Relaxed structures from a DFT study of S on O's site in MgO (Fm-3m)

They can include metastable forms and reference structures, such as a clean host or a free molecule. Learned potentials proposed many of the starting structures, and made any amorphous part.

A periodic cell (Mg80O79S, charge +1, net moment 1 μB), relaxed in HSE06:
160
Lattice="4.2038 8.4076 -8.4076 8.4076 8.4076 4.2038 8.4076 -8.4076 4.2038" pbc="T T T"
Mg 4.194 6.295 -6.295
O 6.297 6.276 -6.28
Mg 8.398 6.313 -6.297
O 8.435 8.415 -6.279
Mg 8.415 10.519 -6.294
Mg 6.308 8.403 -6.098
O 8.403 2.105 -4.207
Mg 10.476 2.11 -4.208
Mg 4.204 4.204 -4.204
O 6.306 4.195 -4.195
Mg 8.406 4.204 -4.204
O 10.519 4.194 -4.209
Mg 12.604 4.239 -4.206
O 4.202 6.305 -4.198
Mg 6.302 6.279 -4.176
O 8.407 6.304 -4.202
Mg 10.508 6.306 -4.204
O 6.304 8.407 -4.151
Mg 8.43 8.41 -4.176
O 10.515 8.407 -4.195
Mg 12.615 8.408 -4.199
O 8.402 10.509 -4.196
Mg 10.504 10.507 -4.2
O 12.606 10.501 -4.203
O 10.492 12.598 -4.204
Mg 12.573 12.573 -4.203
O 12.567 14.669 -4.204
O 8.408 0 -2.102
Mg 10.482 -0.004 -2.08
O 12.588 -0.009 -2.083
O 2.11 2.131 -2.127
Mg 4.213 2.112 -2.112
O 6.314 2.103 -2.1
Mg 8.41 2.105 -2.105
O 10.517 2.096 -2.116
Mg 12.623 2.091 -2.098
O 14.721 2.127 -2.081
O 4.207 4.212 -2.102
Mg 6.312 4.203 -2.102
O 8.414 4.202 -2.107
Mg 10.514 4.196 -2.109
O 12.617 4.199 -2.113
Mg 14.715 4.234 -2.075
O 16.814 4.211 -2.101
O 6.308 6.302 -2.098
Mg 8.409 6.301 -2.104
O 10.512 6.298 -2.111
Mg 12.612 6.309 -2.106
O 14.711 6.312 -2.098
Mg 16.81 6.308 -2.102
O 8.408 8.408 -2.102
Mg 10.514 8.408 -2.112
O 12.617 8.407 -2.106
Mg 14.716 8.407 -2.105
Mg 8.406 10.514 -2.1
O 10.508 10.513 -2.106
Mg 12.611 10.506 -2.104
O 14.714 10.502 -2.098
Mg 16.811 10.505 -2.103
Mg 10.504 12.612 -2.102
O 12.609 12.603 -2.102
Mg 14.709 12.58 -2.073
O 10.512 8.408 -0.053
O 10.509 -4.195 -0.009
Mg 6.339 -2.11 0.005
O 8.412 -2.105 0.003
Mg 10.508 -2.101 -0.002
S 2.102 0 0
O 6.365 0.006 0.004
Mg 8.422 0.004 0.006
O 10.503 0.001 0.004
Mg 12.586 -0.003 0.027
Mg 4.428 0.058 0.007
O 4.248 2.147 0.001
Mg 6.345 2.14 0.001
O 8.42 2.108 -0.003
Mg 10.513 2.1 -0.006
O 12.615 2.1 0.003
Mg 14.713 2.127 0.03
Mg 2.16 2.327 -0.005
Mg 4.242 4.243 0
O 6.323 4.218 0
Mg 8.415 4.207 -0.005
O 10.516 4.195 -0.012
Mg 12.611 4.204 0
O 14.707 4.213 0.012
Mg 16.807 4.2 0.005
Mg 6.311 6.308 -0.003
O 8.413 6.306 -0.008
Mg 10.51 6.281 -0.03
O 12.608 6.307 -0.003
Mg 14.71 6.308 0.006
O 16.803 6.3 0.003
Mg 18.878 6.267 -0.001
Mg 20.795 8.349 -0.006
Mg 8.385 8.406 -0.028
Mg 12.637 8.411 -0.027
O 14.719 8.407 -0.004
Mg 16.801 8.404 -0.006
O 18.857 8.402 -0.004
Mg 10.513 10.536 -0.028
O 12.613 10.51 -0.005
Mg 14.715 10.509 0.002
Mg 10.507 8.412 1.895
Mg 6.306 -4.204 2.102
O 8.41 -4.205 2.108
Mg 10.514 -4.173 2.073
O 6.303 -2.1 2.096
Mg 8.412 -2.097 2.103
O 10.509 -2.095 2.098
Mg 12.612 -2.098 2.104
Mg 6.334 0.004 2.133
O 8.413 0.001 2.108
Mg 10.506 0 2.105
O 12.606 0 2.106
Mg 14.708 0 2.112
O 6.313 2.103 2.103
Mg 8.412 2.099 2.102
O 10.512 2.095 2.098
Mg 12.611 2.098 2.106
O 14.71 2.11 2.111
Mg 6.306 4.204 2.102
O 8.409 4.196 2.101
Mg 10.507 4.174 2.075
O 12.606 4.208 2.113
Mg 14.708 4.211 2.109
O 16.808 4.206 2.107
O 6.299 6.304 2.101
Mg 8.4 6.296 2.09
O 10.501 6.281 2.081
Mg 12.6 6.316 2.098
O 14.706 6.312 2.116
Mg 16.812 6.303 2.105
O 18.908 6.305 2.1
O 8.38 8.4 2.076
O 12.635 8.417 2.083
Mg 14.74 8.412 2.08
O 8.448 -6.346 4.201
O 10.514 -4.142 4.202
O 8.404 -2.095 4.201
Mg 10.513 -2.082 4.203
O 12.617 -2.093 4.203
O 10.509 0 4.204
Mg 12.608 0 4.199
O 14.707 0.001 4.195
Mg 10.506 2.082 4.205
O 12.615 2.096 4.207
Mg 14.715 2.101 4.204
O 16.815 2.103 4.202
O 10.505 4.142 4.205
Mg 12.619 4.168 4.207
O 14.704 4.214 4.209
Mg 16.816 4.203 4.204
Mg 10.452 6.08 4.209
O 12.571 6.346 4.207
O 12.606 -0.001 6.3
Mg 14.685 -0.004 6.274
O 14.716 2.1 6.311
Mg 16.824 2.094 6.297
O 12.609 4.205 6.299

A periodic cell (Mg80O79S, charge +2), relaxed in HSE06:
160
Lattice="4.2038 8.4076 -8.4076 8.4076 8.4076 4.2038 8.4076 -8.4076 4.2038" pbc="T T T"
Mg 4.167 6.292 -6.279
Mg 8.439 6.291 -6.279
O 6.304 6.248 -6.219
Mg 6.301 8.355 -6.134
O 8.404 2.105 -4.196
Mg 10.48 2.123 -4.209
Mg 4.205 4.209 -4.197
O 6.309 4.183 -4.17
Mg 8.413 4.2 -4.193
O 10.508 4.201 -4.207
O 4.203 6.303 -4.194
Mg 6.304 6.272 -4.16
O 8.409 6.303 -4.2
Mg 10.513 6.303 -4.216
O 6.299 8.401 -4.167
Mg 8.416 8.406 -4.194
O 10.506 8.412 -4.215
O 8.385 10.504 -4.221
Mg 10.496 10.51 -4.219
O 10.493 12.6 -4.218
Mg 12.567 12.57 -4.197
O 12.567 14.666 -4.164
O 14.706 2.031 -2.175
O 2.102 2.192 -2.159
Mg 10.511 8.43 -2.154
Mg 6.345 0.017 -2.12
O 8.41 0.006 -2.099
Mg 10.48 -0.003 -2.084
O 12.613 -0.011 -2.105
Mg 4.241 2.134 -2.11
O 6.325 2.112 -2.088
Mg 8.415 2.111 -2.094
O 10.516 2.106 -2.099
Mg 12.613 2.096 -2.11
O 4.212 4.214 -2.095
Mg 6.32 4.205 -2.085
O 8.427 4.217 -2.083
Mg 10.515 4.192 -2.121
O 12.61 4.206 -2.097
Mg 14.706 4.223 -2.097
O 16.799 4.197 -2.107
O 6.321 6.3 -2.081
Mg 8.404 6.307 -2.122
O 10.515 6.302 -2.15
Mg 12.624 6.31 -2.13
O 14.7 6.305 -2.089
Mg 16.804 6.307 -2.099
O 8.403 8.406 -2.113
O 12.616 8.403 -2.114
Mg 14.721 8.399 -2.104
Mg 8.394 10.517 -2.119
O 10.504 10.523 -2.133
Mg 12.611 10.502 -2.113
O 14.713 10.486 -2.088
Mg 16.815 10.499 -2.099
Mg 10.498 12.624 -2.121
O 12.618 12.598 -2.101
O 16.805 12.597 -2.095
Mg 14.714 12.522 -2.007
S 2.103 -0.264 -0.265
Mg 10.515 6.318 -0.183
Mg 2.1 2.279 -0.053
O 10.512 8.406 -0.109
Mg 10.509 10.603 -0.093
Mg 6.342 -2.129 0.019
O 8.41 -2.106 0
Mg 10.503 -2.1 -0.003
Mg 4.416 0.019 0.015
O 6.362 0.005 0.005
Mg 8.421 -0.004 0.004
O 10.509 -0.005 -0.005
Mg 12.591 -0.01 0.02
O 4.202 2.105 -0.01
Mg 6.343 2.132 0.004
O 8.43 2.12 0.013
Mg 10.515 2.08 -0.012
O 12.61 2.105 0.001
Mg 14.703 2.107 0.013
Mg 4.22 4.229 0.002
O 6.327 4.219 0.018
Mg 8.426 4.225 0.02
Mg 12.603 4.217 0.013
O 14.691 4.2 -0.004
Mg 16.801 4.198 -0.007
Mg 6.303 6.31 0.007
Mg 14.716 6.306 0.005
O 16.801 6.298 0
Mg 18.875 6.282 0.012
Mg 8.367 8.421 -0.042
Mg 12.657 8.419 -0.039
O 14.723 8.402 -0.005
Mg 16.805 8.407 -0.003
O 18.863 8.411 -0.001
Mg 20.808 8.424 0.013
O 12.605 10.514 -0.011
Mg 14.722 10.498 0.017
O 10.517 4.257 0.052
O 8.475 6.328 0.053
O 12.552 6.324 0.051
Mg 10.51 8.68 1.751
Mg 6.304 -4.206 2.102
O 8.402 -4.197 2.097
Mg 10.508 -4.158 2.07
O 6.315 -2.104 2.109
Mg 8.411 -2.102 2.102
O 10.51 -2.098 2.097
Mg 12.613 -2.103 2.109
O 4.197 -0.01 2.096
Mg 6.333 -0.003 2.122
O 8.412 -0.006 2.103
Mg 10.509 -0.021 2.102
O 12.611 -0.01 2.102
Mg 14.705 -0.005 2.104
Mg 4.197 2.096 2.089
O 6.312 2.108 2.093
Mg 8.404 2.075 2.103
O 10.515 2.05 2.095
Mg 12.621 2.071 2.105
O 14.699 2.111 2.098
Mg 10.513 4.017 2.113
Mg 6.296 4.209 2.104
Mg 14.715 4.207 2.102
O 16.806 4.204 2.09
O 8.473 4.255 2.121
O 12.552 4.252 2.119
O 6.297 6.312 2.109
O 14.717 6.31 2.109
Mg 16.811 6.304 2.104
O 18.902 6.308 2.101
O 8.364 8.451 2.054
O 12.657 8.451 2.058
Mg 8.337 6.364 2.16
Mg 12.682 6.364 2.161
O 10.511 6.908 2.701
O 8.41 -6.306 4.192
Mg 8.39 -4.182 4.195
O 10.505 -4.163 4.2
O 8.408 -2.1 4.199
Mg 10.51 -2.093 4.201
O 12.614 -2.101 4.21
Mg 8.412 -0.007 4.199
O 10.511 -0.012 4.206
Mg 12.609 -0.009 4.199
O 14.706 -0.004 4.189
Mg 10.512 2.047 4.223
O 8.403 2.09 4.193
O 12.616 2.088 4.197
Mg 14.714 2.1 4.196
O 16.823 2.107 4.183
O 10.511 4.094 4.198
Mg 12.654 4.161 4.215
O 14.722 4.19 4.198
Mg 16.812 4.209 4.193
O 18.917 4.229 4.178
O 12.654 6.258 4.245
Mg 10.507 5.954 4.471
O 12.606 -0.002 6.3
Mg 14.676 0.017 6.277
O 14.7 2.108 6.302
Mg 16.779 2.133 6.29

A periodic cell (Mg80O79S, charge +4), relaxed in HSE06:
160
Lattice="4.2038 8.4076 -8.4076 8.4076 8.4076 4.2038 8.4076 -8.4076 4.2038" pbc="T T T"
S 5.635 7.915 -6.791
O 6.154 6.439 -6.468
O 8.367 4.245 -6.3
Mg 4.026 6.056 -6.343
Mg 7.018 9.139 -5.578
O 4.229 6.362 -4.312
O 8.286 10.397 -4.317
O 8.406 2.107 -4.198
Mg 10.5 2.111 -4.199
Mg 4.202 4.171 -4.193
O 6.29 4.247 -4.247
Mg 8.403 4.206 -4.209
O 10.523 4.197 -4.203
O 8.385 6.316 -4.224
Mg 10.562 6.285 -4.2
O 10.56 8.401 -4.186
Mg 10.543 10.492 -4.213
O 10.488 12.584 -4.206
O 12.642 2 -4.144
Mg 6.302 6.313 -4.089
Mg 8.607 8.308 -4.011
O 6.274 8.393 -4.041
Mg 6.301 0.004 -2.098
O 8.366 0.004 -2.104
Mg 10.32 -0.001 -2.109
O 2.096 2.063 -2.053
Mg 4.197 2.099 -2.093
O 6.292 2.11 -2.103
Mg 8.388 2.115 -2.114
O 10.573 2.05 -2.114
Mg 12.62 2.311 -2.101
O 14.685 2.27 -2.117
O 4.2 4.213 -2.113
Mg 6.301 4.197 -2.095
O 8.409 4.196 -2.116
Mg 10.499 4.229 -2.112
O 12.604 4.269 -2.105
Mg 14.729 4.294 -2.096
O 6.297 6.295 -2.076
Mg 8.41 6.276 -2.063
O 10.501 6.311 -2.113
Mg 12.619 6.334 -2.102
O 14.719 6.327 -2.093
O 8.423 8.401 -2.058
Mg 10.555 8.402 -2.065
O 12.618 8.407 -2.093
Mg 14.712 8.403 -2.095
O 16.818 8.41 -2.089
Mg 8.394 10.5 -2.065
O 10.481 10.493 -2.125
Mg 12.603 10.47 -2.102
O 14.713 10.476 -2.089
Mg 16.819 10.498 -2.087
Mg 10.454 12.545 -2.109
O 12.61 12.545 -2.117
Mg 14.709 12.461 -2.105
O 10.577 -0.006 -0.068
Mg 6.335 -2.101 0.008
O 8.425 -2.103 -0.012
Mg 10.504 -2.1 -0.002
Mg 4.314 -0.006 0.019
O 6.331 0.004 0.001
Mg 8.404 -0.002 0.002
O 4.181 2.087 0.017
Mg 6.354 2.108 -0.028
O 8.435 2.093 -0.024
Mg 10.522 2.09 -0.02
O 12.631 2.064 -0.044
Mg 2.104 2.226 0.012
O 6.307 4.194 0
Mg 8.416 4.189 -0.015
O 10.522 4.191 -0.022
Mg 16.8 4.234 -0.005
Mg 4.213 4.251 -0.022
Mg 12.59 4.274 0.011
O 14.698 4.26 0.032
Mg 6.304 6.301 0.005
O 8.41 6.291 -0.006
Mg 10.51 6.299 -0.026
O 12.603 6.327 0.01
Mg 14.706 6.333 0.011
O 16.808 6.312 0.007
Mg 18.87 6.278 -0.027
Mg 8.406 8.404 -0.008
O 10.517 8.411 -0.017
Mg 12.624 8.411 -0.002
O 14.7 8.411 0.019
Mg 16.778 8.409 -0.011
O 18.912 8.392 0.034
Mg 10.509 10.513 -0.006
O 12.601 10.503 0.01
Mg 14.704 10.493 0.013
O 10.521 12.612 -0.015
O 1.953 -0.171 0.14
Mg 12.617 0.004 0.2
Mg 14.615 2.308 0.207
Mg 4.407 2.299 2.006
Mg 8.399 6.272 2.046
Mg 10.512 8.402 1.968
Mg 6.324 -4.208 2.11
O 8.426 -4.216 2.114
Mg 10.514 -4.187 2.092
Mg 4.319 -2.093 2.1
O 6.342 -2.108 2.106
Mg 8.431 -2.101 2.096
O 10.531 -2.092 2.079
Mg 12.604 -2.107 2.146
O 4.343 -0.018 2.09
Mg 6.379 0.004 2.109
O 8.437 -0.001 2.085
Mg 10.503 -0.005 2.126
O 6.362 2.123 2.093
Mg 8.436 2.093 2.085
O 10.527 2.086 2.085
Mg 6.351 4.241 2.089
O 8.429 4.196 2.09
Mg 10.513 4.152 2.051
O 12.6 4.204 2.108
O 16.802 4.185 2.086
O 6.317 6.318 2.103
O 10.504 6.308 2.069
Mg 12.623 6.314 2.095
O 14.7 6.318 2.126
Mg 16.783 6.295 2.099
O 18.907 6.328 2.079
O 8.422 8.396 2.054
O 12.604 0.003 2.16
Mg 14.72 0.006 2.184
Mg 12.59 2.114 2.175
O 14.699 2.132 2.161
Mg 14.705 4.253 2.16
O 12.566 8.406 2.158
Mg 10.523 6.108 4.016
Mg 8.416 -4.152 4.19
O 10.512 -4.169 4.194
O 8.425 -2.092 4.196
Mg 10.514 -2.081 4.206
O 12.615 -2.094 4.212
Mg 8.433 -0.006 4.21
O 10.513 -0.001 4.21
Mg 12.601 0.001 4.227
O 14.715 0.005 4.217
O 8.417 2.085 4.195
Mg 10.509 2.068 4.206
O 12.611 2.108 4.235
Mg 14.715 2.114 4.234
O 16.823 2.108 4.214
Mg 8.391 4.137 4.167
O 10.502 4.162 4.213
Mg 12.625 4.189 4.222
O 14.712 4.218 4.23
Mg 16.82 4.205 4.213
O 8.391 6.272 4.182
O 12.566 6.316 4.225
O 12.639 -4.153 6.304
Mg 12.61 -2.081 6.304
Mg 14.669 0 6.258
O 14.725 2.097 6.33
Mg 16.823 2.116 6.287
Mg 16.641 -0.036 8.172

A periodic cell (Mg80O79S, charge +3, net moment 1 μB), relaxed in HSE06:
160
Lattice="4.2038 8.4076 -8.4076 8.4076 8.4076 4.2038 8.4076 -8.4076 4.2038" pbc="T T T"
O 8.391 4.238 -6.302
Mg 4.114 6.022 -6.303
O 6.244 6.378 -6.274
Mg 6.752 8.587 -5.992
O 8.409 2.109 -4.204
Mg 10.489 2.13 -4.212
O 12.597 2.077 -4.193
O 2.125 4.197 -4.204
Mg 4.211 4.156 -4.17
O 6.302 4.21 -4.21
Mg 8.411 4.21 -4.202
O 10.521 4.209 -4.208
O 4.221 6.335 -4.241
Mg 6.314 6.298 -4.155
O 8.416 6.324 -4.218
Mg 10.547 6.307 -4.201
O 10.558 8.407 -4.194
O 8.431 10.501 -4.204
Mg 10.543 10.508 -4.204
O 10.517 12.599 -4.206
O 6.368 8.428 -4.111
Mg 8.533 8.409 -4.092
S 13.082 -0.126 -2.451
Mg 6.327 0.001 -2.109
O 8.39 0 -2.114
Mg 10.352 -0.006 -2.144
Mg 4.202 2.089 -2.079
O 6.303 2.096 -2.091
Mg 8.401 2.114 -2.11
O 10.565 2.068 -2.117
O 14.777 2.152 -2.06
Mg 12.626 2.307 -2.071
O 4.203 4.19 -2.093
Mg 6.312 4.194 -2.096
O 8.422 4.197 -2.112
Mg 10.509 4.232 -2.108
O 12.628 4.255 -2.1
Mg 14.752 4.255 -2.08
O 6.31 6.298 -2.099
Mg 8.421 6.295 -2.097
O 10.521 6.307 -2.112
Mg 12.63 6.324 -2.103
O 14.727 6.314 -2.095
Mg 6.338 8.416 -2.058
O 8.436 8.407 -2.082
Mg 10.55 8.404 -2.097
O 12.633 8.404 -2.101
Mg 14.72 8.403 -2.107
Mg 8.419 10.519 -2.092
O 10.518 10.499 -2.106
Mg 12.621 10.474 -2.104
O 14.724 10.493 -2.093
O 12.618 12.525 -2.1
Mg 14.721 12.524 -2.084
Mg 10.481 12.558 -2.107
O 2.092 2.043 -2.044
O 10.603 0 -0.078
Mg 6.356 -2.105 0.005
O 8.444 -2.095 -0.011
Mg 10.528 -2.1 -0.001
Mg 4.402 0.005 0.015
O 6.371 0.002 -0.002
Mg 8.432 0.001 -0.004
O 4.171 2.047 0.028
Mg 6.355 2.112 -0.003
O 8.448 2.093 -0.021
Mg 10.538 2.102 -0.01
O 12.646 2.088 -0.017
Mg 2.084 2.19 0.043
Mg 4.217 4.214 0.002
O 6.314 4.189 -0.005
Mg 8.428 4.191 -0.016
O 10.536 4.207 -0.005
Mg 12.624 4.248 0.029
O 14.719 4.224 0.019
Mg 16.826 4.211 0.006
Mg 6.311 6.293 -0.012
O 8.424 6.291 -0.017
Mg 10.522 6.298 -0.029
O 12.612 6.323 0.02
Mg 14.717 6.314 0.01
O 16.816 6.304 0.002
Mg 18.889 6.267 -0.027
Mg 8.408 8.407 -0.046
O 10.531 8.407 -0.041
Mg 12.637 8.405 -0.015
O 14.71 8.407 0.013
Mg 16.783 8.405 -0.03
O 18.859 8.402 -0.037
Mg 10.521 10.513 -0.023
O 12.611 10.49 0.023
Mg 14.715 10.498 0.012
Mg 14.739 2.168 0.064
Mg 12.662 0.017 0.188
O 1.611 -0.012 0.521
Mg 10.517 8.408 1.921
Mg 8.408 6.256 2.041
O 8.427 8.409 1.983
Mg 6.326 -4.2 2.101
O 8.431 -4.207 2.102
Mg 10.521 -4.195 2.104
Mg 4.303 -2.105 2.115
O 6.347 -2.103 2.097
Mg 8.442 -2.099 2.096
O 10.536 -2.096 2.09
Mg 12.618 -2.118 2.131
O 4.363 0.008 2.103
Mg 6.397 0.009 2.12
O 8.456 0.001 2.082
Mg 10.523 0.001 2.121
O 12.626 0.005 2.142
O 6.35 2.113 2.092
Mg 8.443 2.099 2.087
O 10.539 2.099 2.091
Mg 12.623 2.13 2.137
O 14.72 2.124 2.12
Mg 4.304 2.183 2.11
O 4.232 4.22 2.101
Mg 6.332 4.211 2.089
O 8.434 4.192 2.079
Mg 10.521 4.194 2.094
O 12.607 4.227 2.121
Mg 14.718 4.225 2.122
O 16.823 4.209 2.104
O 6.316 6.316 2.084
Mg 12.608 6.321 2.122
O 14.707 6.318 2.124
Mg 16.805 6.291 2.096
O 18.937 6.313 2.083
O 10.501 6.362 2.143
O 12.569 8.408 2.169
O 8.378 6.262 4.149
Mg 8.41 -4.159 4.188
O 10.513 -4.197 4.212
O 8.43 -2.095 4.195
Mg 10.523 -2.093 4.207
O 12.619 -2.107 4.204
Mg 8.44 -0.001 4.206
O 10.522 0 4.201
Mg 12.603 0.002 4.2
O 14.714 0.005 4.188
O 8.43 2.091 4.191
Mg 10.521 2.089 4.205
O 12.617 2.118 4.216
Mg 14.718 2.122 4.2
O 16.831 2.117 4.196
Mg 8.402 4.15 4.162
O 10.506 4.206 4.226
Mg 12.614 4.211 4.216
O 14.714 4.227 4.216
Mg 16.832 4.214 4.2
Mg 10.464 6.23 4.209
O 12.554 6.373 4.246
Mg 14.63 0 6.209
Mg 12.614 -2.101 6.299
O 12.601 0.002 6.292
Mg 12.612 2.102 6.305
O 14.723 2.101 6.303
Mg 16.821 2.139 6.255
Mg 16.554 -0.019 8.03

A periodic cell (Mg80O79S, charge +1, net moment 1 μB), relaxed in HSE06:
160
Lattice="4.2038 8.4076 -8.4076 8.4076 8.4076 4.2038 8.4076 -8.4076 4.2038" pbc="T T T"
Mg 4.192 6.297 -6.298
O 6.306 6.263 -6.262
Mg 8.418 6.297 -6.296
O 8.43 8.4 -6.279
Mg 6.305 8.35 -6.082
O 8.404 2.107 -4.202
Mg 10.482 2.129 -4.208
O 12.59 2.13 -4.213
Mg 4.204 4.206 -4.204
O 6.306 4.192 -4.187
Mg 8.408 4.206 -4.198
O 10.502 4.213 -4.203
Mg 12.584 4.236 -4.208
O 4.203 6.306 -4.197
Mg 6.305 6.269 -4.165
O 8.407 6.306 -4.195
Mg 10.508 6.308 -4.202
O 12.608 6.314 -4.203
Mg 8.431 8.405 -4.176
O 10.515 8.41 -4.196
Mg 12.615 8.41 -4.2
O 8.394 10.505 -4.21
Mg 10.504 10.509 -4.207
O 10.497 12.603 -4.21
Mg 12.584 12.582 -4.202
O 12.589 14.688 -4.196
O 6.302 8.404 -4.144
O 8.408 0.002 -2.102
Mg 10.482 -0.001 -2.081
O 12.588 -0.007 -2.077
O 2.103 2.148 -2.145
Mg 4.216 2.114 -2.109
O 6.314 2.103 -2.097
Mg 8.41 2.108 -2.1
O 10.509 2.104 -2.103
Mg 12.605 2.095 -2.112
O 14.711 2.064 -2.143
O 4.205 4.213 -2.1
Mg 6.312 4.202 -2.094
O 8.414 4.207 -2.095
Mg 10.51 4.205 -2.103
O 12.619 4.203 -2.104
Mg 14.711 4.241 -2.094
O 6.309 6.301 -2.09
Mg 8.411 6.304 -2.099
O 10.514 6.304 -2.106
Mg 12.613 6.312 -2.106
O 14.711 6.314 -2.098
Mg 16.812 6.311 -2.102
O 8.408 8.409 -2.102
Mg 10.516 8.413 -2.115
O 12.618 8.41 -2.106
Mg 14.718 8.41 -2.105
Mg 8.405 10.515 -2.104
O 10.507 10.517 -2.114
Mg 12.612 10.509 -2.106
O 14.714 10.502 -2.096
Mg 16.814 10.508 -2.101
Mg 10.504 12.616 -2.109
O 12.611 12.605 -2.103
Mg 14.714 12.574 -2.063
O 16.816 12.605 -2.099
Mg 2.103 2.33 -0.058
O 10.514 8.415 -0.059
Mg 6.334 -2.126 0.004
O 8.412 -2.104 -0.002
Mg 10.506 -2.098 -0.005
S 2.102 0.002 0
Mg 4.411 0.002 0.002
O 6.359 0.002 0.003
Mg 8.418 0.002 0.005
O 10.502 0.003 0.005
Mg 12.582 -0.003 0.028
O 4.227 2.131 -0.007
Mg 6.336 2.129 0.001
O 8.418 2.111 0.003
Mg 10.511 2.103 -0.002
O 12.618 2.101 -0.003
Mg 14.709 2.111 0.034
Mg 4.232 4.236 -0.002
O 6.319 4.215 0.006
Mg 8.415 4.213 0.005
O 10.516 4.215 0.01
Mg 12.612 4.206 0
O 14.708 4.196 -0.009
Mg 16.809 4.198 -0.004
Mg 6.312 6.309 0.003
O 8.422 6.313 0.007
Mg 10.514 6.3 -0.033
O 12.606 6.31 0.004
Mg 14.713 6.308 0.002
O 16.806 6.3 -0.002
Mg 18.887 6.282 0
Mg 8.385 8.413 -0.027
Mg 12.642 8.414 -0.028
O 14.722 8.408 -0.005
Mg 16.806 8.409 -0.005
O 18.864 8.409 -0.002
Mg 20.812 8.408 -0.002
Mg 10.511 10.55 -0.039
O 12.613 10.512 -0.006
Mg 14.717 10.509 0.006
Mg 10.511 8.468 1.879
Mg 6.306 -4.202 2.102
O 8.408 -4.194 2.099
Mg 10.51 -4.163 2.064
O 6.312 -2.101 2.104
Mg 8.41 -2.097 2.102
O 10.509 -2.091 2.096
Mg 12.611 -2.098 2.106
Mg 6.333 -0.001 2.129
O 8.412 0.002 2.108
Mg 10.505 0.001 2.105
O 12.606 0.001 2.107
Mg 14.708 -0.002 2.116
Mg 4.209 2.094 2.091
O 6.31 2.102 2.099
Mg 8.412 2.1 2.103
O 10.513 2.097 2.098
Mg 12.611 2.099 2.106
O 14.71 2.107 2.106
Mg 6.306 4.206 2.102
O 8.419 4.209 2.107
Mg 10.512 4.17 2.094
O 12.605 4.208 2.105
Mg 14.713 4.207 2.104
O 16.81 4.204 2.096
O 6.302 6.309 2.105
Mg 8.403 6.317 2.113
O 10.512 6.347 2.144
Mg 12.619 6.317 2.113
O 14.715 6.307 2.103
Mg 16.813 6.303 2.1
O 18.909 6.308 2.097
O 8.386 8.418 2.075
O 12.636 8.418 2.077
Mg 14.741 8.412 2.081
O 10.509 -4.14 4.199
Mg 10.509 -2.08 4.201
O 12.616 -2.094 4.206
O 10.51 0.002 4.204
Mg 12.608 0.001 4.2
O 14.709 0.001 4.197
O 8.404 2.097 4.202
Mg 10.511 2.084 4.207
O 12.616 2.097 4.204
Mg 14.715 2.103 4.202
O 16.817 2.105 4.195
O 10.511 4.143 4.209
Mg 12.639 4.175 4.208
O 14.721 4.198 4.204
Mg 16.815 4.205 4.198
O 18.917 4.219 4.187
O 12.634 6.281 4.213
Mg 10.51 6.081 4.262
O 12.601 -4.206 6.301
O 12.608 0.001 6.3
Mg 14.687 0.005 6.279
O 14.708 2.104 6.304
Mg 16.805 2.114 6.296
